Relaxed structures from a DFT study of these cases:
- the reaction O-H* + hexyne → O-(hexyne·H)* (hexyne = 3-hexyne) on amorphous Al2O3 with 7.2 OH per nm²
- 3-hexyne adsorbed on amorphous Al2O3 with 7.2 OH per nm²

They can include metastable forms and reference structures, such as a clean host or a free molecule. Learned potentials proposed many of the starting structures, and made any amorphous part.

A slab (Al36H14O61), relaxed in r2SCAN+rVV10 with the first 52 atoms held:
111
Lattice="10.3634 0 0 -0.0736 10.699 0 0 0 35" pbc="T T F"
H 0.559 4.656 6
H 9.607 0.713 6.199
H 5.632 10.403 6.731
O 0.467 5.129 6.829
O 9.748 10.666 6.761
H 9.216 6.821 7.071
O 5.081 10.394 7.52
H 5.85 3.325 7.611
H 1.074 0.032 7.696
O 8.667 6.339 7.703
O 9.895 2.857 7.856
O 7.309 9.059 7.923
O 7.394 1.112 8.008
O 5.21 2.731 8.013
O 2.407 3.369 8.13
Al 9.449 4.684 8.081
Al 1.776 5.05 8.104
O 2.843 6.349 8.106
Al 8.641 10.293 8.097
O 1.708 0.529 8.281
Al 1.059 2.227 8.485
Al 5.694 1.061 8.626
O 7.882 4.029 8.639
O 9.609 8.793 8.656
Al 8.473 2.212 8.85
Al 5.698 9.097 8.78
Al 8.071 7.672 8.858
O 3.776 9.044 9.201
Al 3.864 3.176 9.336
O 0.419 4.942 9.326
O 9.387 0.712 9.424
Al 3.141 7.388 9.432
O 4.031 1.361 9.509
O 6.329 7.542 9.528
Al 2.936 10.63 9.5
O 5.972 10.427 9.972
Al 6.879 4.149 10.114
O 0.801 2.328 10.245
O 5.134 4.168 10.174
Al 10.305 8.272 10.16
O 1.593 7.613 10.329
O 9.011 7.104 10.36
O 7.605 2.534 10.503
O 2.728 4.054 10.619
Al 0.226 0.58 10.739
O 4.096 6.629 10.674
Al 0.954 4.024 10.781
O 1.936 10.629 10.955
O 7.274 5.504 11.122
Al 5.875 6.843 11.183
O 9.971 9.604 11.252
Al 4.009 4.947 11.604
Al 5.878 10.122 11.642
Al 8.893 5.927 11.705
O 10.069 4.555 11.958
Al 8.006 1.817 12.093
Al 1.992 7.278 12.08
O 9.727 1.315 12.201
O 6.366 8.452 12.194
O 4.38 10.546 12.5
O 6.871 0.554 12.585
O 2.479 5.653 12.568
O 5.236 5.974 12.618
O 0.285 7.437 12.674
Al 2.546 10.401 12.687
O 4.491 3.604 12.811
Al 10.098 9.141 12.902
O 2.751 8.531 13.066
O 7.604 3.12 13.177
O 2.298 1.444 13.296
O 8.628 5.929 13.513
O 0.889 10.24 13.525
Al 0.371 1.226 13.717
Al 3.503 2.551 13.798
Al 6.012 3.341 13.812
Al 9.704 4.348 13.834
Al 7.072 8.514 13.872
Al 5.356 0.233 14.04
O 8.82 8.613 13.954
Al 2.259 5.397 14.299
Al 5.147 6.151 14.32
O 0.223 2.89 14.364
O 5.055 1.912 14.497
Al 9.959 7.052 14.458
O 0.56 5.525 14.555
H 1.611 3.338 14.826
O 2.576 3.714 14.802
O 6.5 7.151 14.804
O 6.614 9.986 14.794
O 9.408 0.844 14.931
O 6.041 4.725 14.933
O 3.504 6.55 14.884
Al 2.855 8.344 14.932
O 3.88 10.002 14.905
Al 7.658 5.632 15.102
O 1 8.049 15.18
O 8.652 4.157 15.357
Al 8.024 10.663 15.685
Al 9.241 2.508 15.78
O 8.862 6.763 15.944
H 3.897 10.062 15.877
H 0.887 8.283 16.111
O 7.598 1.604 16.292
H 8.565 7.608 16.343
O 3.031 8.588 16.692
O 8.409 9.42 16.836
H 7.068 1.845 17.051
O 10.133 2.421 17.254
H 3.237 7.849 17.261
H 8.982 9.645 17.571
H 0.116 3.215 17.657
